Relaxed structures from a DFT study of interstitial Al in CuAl2 (I4/mcm)

They can include metastable forms and reference structures, such as a clean host or a free molecule. Learned potentials proposed many of the starting structures, and made any amorphous part.

A periodic cell (64 Al and 32 Cu atoms), relaxed in r2SCAN:
96
Lattice="0 12.0034 0 -12.0034 0 0 -6.0017 6.0017 9.5986" pbc="T T T"
Al -9.956 0.954 0
Al -3.954 0.954 0
Al -6.955 2.047 0
Al -0.954 2.047 0
Al -11.05 3.954 0
Al -5.048 3.954 0
Al -8.049 5.048 0
Al -2.047 5.048 0
Al -9.956 6.955 0
Al -3.954 6.955 0
Al -6.955 8.049 0
Al -0.954 8.049 0
Al -11.05 9.956 0
Al -5.048 9.956 0
Al -8.049 11.05 0
Al -2.047 11.05 0
Cu -9.002 3.001 1.2
Cu -3.001 3.001 1.2
Cu -12.003 6.002 1.2
Cu -6.002 6.002 1.2
Cu -9.002 9.002 1.2
Cu -3.001 9.002 1.2
Cu -12.003 12.003 1.2
Cu -6.002 12.003 1.2
Al -11.05 2.047 2.4
Al -5.048 2.047 2.4
Al -12.957 3.954 2.4
Al -6.955 3.954 2.4
Al -9.956 5.048 2.4
Al -3.954 5.048 2.4
Al -8.049 6.955 2.4
Al -2.047 6.955 2.4
Al -11.05 8.049 2.4
Al -5.048 8.049 2.4
Al -12.957 9.956 2.4
Al -6.955 9.956 2.4
Al -9.956 11.05 2.4
Al -3.954 11.05 2.4
Al -8.049 12.957 2.4
Al -2.047 12.957 2.4
Cu -9.002 3.001 3.599
Cu -3.001 3.001 3.599
Cu -12.003 6.002 3.599
Cu -6.002 6.002 3.599
Cu -9.002 9.002 3.599
Cu -3.001 9.002 3.599
Cu -12.003 12.003 3.599
Cu -6.002 12.003 3.599
Al -11.05 3.954 4.799
Al -5.048 3.954 4.799
Al -14.051 5.048 4.799
Al -8.049 5.048 4.799
Al -9.956 6.955 4.799
Al -3.954 6.955 4.799
Al -12.957 8.049 4.799
Al -6.955 8.049 4.799
Al -11.05 9.956 4.799
Al -5.048 9.956 4.799
Al -14.051 11.05 4.799
Al -8.049 11.05 4.799
Al -9.956 12.957 4.799
Al -3.954 12.957 4.799
Al -12.957 14.051 4.799
Al -6.955 14.051 4.799
Cu -12.003 6.002 5.999
Cu -6.002 6.002 5.999
Cu -15.004 9.002 5.999
Cu -9.002 9.002 5.999
Cu -12.003 12.003 5.999
Cu -6.002 12.003 5.999
Cu -15.004 15.004 5.999
Cu -9.002 15.004 5.999
Al -15.958 5.048 7.199
Al -9.956 5.048 7.199
Al -14.051 6.955 7.199
Al -8.049 6.955 7.199
Al -11.05 8.049 7.199
Al -5.048 8.049 7.199
Al -12.957 9.956 7.199
Al -6.955 9.956 7.199
Al -15.958 11.05 7.199
Al -9.956 11.05 7.199
Al -14.051 12.957 7.199
Al -8.049 12.957 7.199
Al -11.05 14.051 7.199
Al -5.048 14.051 7.199
Al -12.957 15.958 7.199
Al -6.955 15.958 7.199
Cu -12.003 6.002 8.399
Cu -6.002 6.002 8.399
Cu -15.004 9.002 8.399
Cu -9.002 9.002 8.399
Cu -12.003 12.003 8.399
Cu -6.002 12.003 8.399
Cu -15.004 15.004 8.399
Cu -9.002 15.004 8.399

A periodic cell (65 Al and 32 Cu atoms), relaxed in r2SCAN:
97
Lattice="0 12.0034 0 -12.0034 0 0 -6.0017 6.0017 9.5986" pbc="T T T"
Al -9.931 0.962 0.001
Al -7.306 7.725 0.014
Al -0.965 8.05 -0.001
Cu -3.944 11.084 0.085
Cu -9 3 1.202
Cu -2.952 3.076 1.216
Cu -12.016 6.011 1.201
Cu -6.019 5.962 1.213
Cu -9.079 8.969 1.213
Cu -3.044 9.011 1.206
Al -5.961 11.905 1.198
Cu -11.947 12.035 1.217
Al -11.037 2.058 2.408
Al -12.933 3.97 2.409
Al -6.987 3.963 2.417
Al -9.978 5.038 2.409
Al -3.958 5.071 2.417
Al -2.052 6.967 2.396
Al -11.07 8.022 2.419
Al -5.042 7.999 2.432
Al -7.015 9.815 2.448
Al -9.948 11.035 2.409
Al -8.107 12.983 2.435
Al -1.975 13.032 2.392
Al -5.047 2.161 2.465
Al -8.092 6.907 2.475
Al -12.918 9.931 2.462
Al -3.805 11.063 2.582
Cu -9.012 3.015 3.612
Cu -2.978 3.022 3.61
Cu -12.012 5.997 3.608
Cu -6.009 5.994 3.61
Cu -9.035 8.986 3.613
Cu -3 8.973 3.616
Cu -11.987 12.009 3.608
Cu -5.998 11.987 3.56
Al -11.051 3.958 4.799
Al -5.047 3.952 4.803
Al -14.051 5.058 4.803
Al -8.055 5.056 4.811
Al -9.964 6.949 4.816
Al -3.949 6.942 4.813
Al -12.967 8.033 4.812
Al -6.958 8.049 4.808
Al -5.064 9.938 4.81
Al -11.065 9.952 4.802
Al -14.042 11.036 4.82
Al -8.046 11.056 4.78
Al -9.939 12.957 4.793
Al -3.956 12.953 4.785
Al -6.961 14.041 4.788
Al -12.936 14.065 4.8
Cu -12.007 5.995 6.007
Cu -5.992 6.007 5.994
Cu -15.011 8.987 6.003
Cu -9.002 9.026 5.987
Cu -12.01 12.001 5.992
Cu -6.008 12.001 5.977
Cu -15.004 14.99 5.987
Cu -9.002 15.015 6.003
Al -11.08 8.092 7.135
Al -14.096 12.906 7.134
Al -11.046 14.015 7.127
Al -6.919 15.933 7.14
Al -15.946 5.04 7.179
Al -9.945 5.072 7.151
Al -14.041 6.943 7.216
Al -8.02 6.998 7.195
Al -5.044 8.063 7.195
Al -12.978 9.953 7.19
Al -6.937 9.975 7.172
Al -15.981 11.03 7.181
Al -9.952 11.085 7.177
Al -8.049 12.981 7.191
Al -5.062 14.029 7.169
Al -12.982 15.936 7.16
Cu -12.008 5.97 8.418
Cu -5.951 6.036 8.377
Cu -15.006 8.995 8.397
Cu -8.955 9.091 8.363
Cu -12.02 11.974 8.385
Cu -6.013 12.014 8.386
Cu -15.065 14.964 8.372
Cu -9.042 15.023 8.406
Al -11.442 15.405 9.487
Al -10.054 7.356 9.551
Al -12.952 8.113 9.576
Al -6.931 8.07 9.588
Al -17.045 9.972 9.594
Al -11.019 10.006 9.592
Al -14.077 11.021 9.596
Al -8.028 11.082 9.593
Al -16.003 12.92 9.592
Al -9.954 12.914 9.594
Al -17.036 15.963 9.591
Al -7.675 16.875 9.593
Al -14.147 16.982 9.554

A periodic cell (65 Al and 32 Cu atoms), relaxed in r2SCAN:
97
Lattice="0 12.0034 0 -12.0034 0 0 -6.0017 6.0017 9.5986" pbc="T T T"
Al -8.326 0.677 0
Al -3.965 0.969 -0.001
Al -1.103 2.056 -0.001
Al -6.574 2.429 -0.001
Al -11.065 4.025 -0.001
Al -4.79 4.213 -0.001
Al -8.034 5.038 -0.001
Al -2.03 5.066 -0.001
Al -9.951 6.909 -0.001
Al -3.937 6.973 -0.001
Al -6.947 7.9 -0.001
Al -0.954 8.049 -0.001
Al -4.978 9.941 -0.001
Al -11.054 9.951 -0.001
Al -2.094 11.055 -0.001
Cu -8.959 2.941 1.202
Cu -2.992 3.02 1.222
Cu -12.002 6.002 1.201
Cu -5.982 6.01 1.222
Cu -9.029 8.928 1.219
Cu -3.001 9.004 1.201
Cu -12.077 11.977 1.219
Cu -6.061 12.048 1.202
Al -5.032 2.058 2.437
Al -12.971 3.983 2.419
Al -6.944 3.97 2.437
Al -9.95 5.032 2.398
Al -8.048 6.923 2.426
Al -2.035 6.968 2.401
Al -11.056 8.042 2.395
Al -5.02 8.036 2.419
Al -12.964 9.95 2.396
Al -9.945 11.061 2.352
Al -3.97 11.056 2.398
Al -2.08 12.958 2.426
Al -11.1 2.099 2.537
Al -3.924 5.078 2.452
Al -6.904 9.906 2.536
Al -8.04 12.966 2.627
Cu -8.993 3.02 3.615
Cu -3.006 3.009 3.615
Cu -11.992 6.013 3.594
Cu -5.993 5.997 3.615
Cu -9.007 9.005 3.597
Cu -2.99 9.014 3.594
Cu -12.001 11.999 3.597
Cu -5.983 12.013 3.614
Al -12.921 8.085 4.738
Al -11.035 3.97 4.799
Al -5.038 3.965 4.822
Al -14.049 5.056 4.778
Al -8.049 5.056 4.81
Al -9.948 6.955 4.787
Al -3.947 6.958 4.778
Al -6.958 8.046 4.798
Al -11.039 9.967 4.775
Al -5.033 9.971 4.798
Al -14.05 11.058 4.787
Al -8.047 11.057 4.819
Al -9.949 12.959 4.819
Al -3.946 12.957 4.81
Al -12.96 14.048 4.798
Al -6.92 14.086 4.859
Cu -11.985 6.011 5.983
Cu -5.999 5.998 6
Cu -14.994 9.021 5.983
Cu -9.007 9.011 5.982
Cu -11.995 11.999 5.982
Cu -5.99 12.015 6.003
Cu -15.008 15.007 6
Cu -8.991 15.016 6.003
Al -14.042 6.964 6.97
Al -5.098 8.1 7.06
Al -9.926 11.08 7.144
Al -12.906 15.908 7.06
Al -15.947 5.059 7.245
Al -9.972 5.054 7.199
Al -8.081 6.956 7.171
Al -11.034 8.06 7.16
Al -12.946 9.972 7.16
Al -6.969 9.984 7.178
Al -15.952 11.034 7.199
Al -14.05 12.924 7.171
Al -8.037 12.97 7.196
Al -11.022 14.037 7.178
Al -5.054 14.044 7.201
Al -6.962 15.952 7.201
Cu -12.063 6.046 8.395
Cu -6.075 5.976 8.378
Cu -14.96 8.943 8.395
Cu -8.994 9.022 8.374
Cu -11.984 12.012 8.374
Cu -6.001 12.003 8.396
Cu -15.03 14.93 8.378
Cu -9.003 15.006 8.396
Al -16.628 7.442 9.598
Al -13.564 16.381 9.598
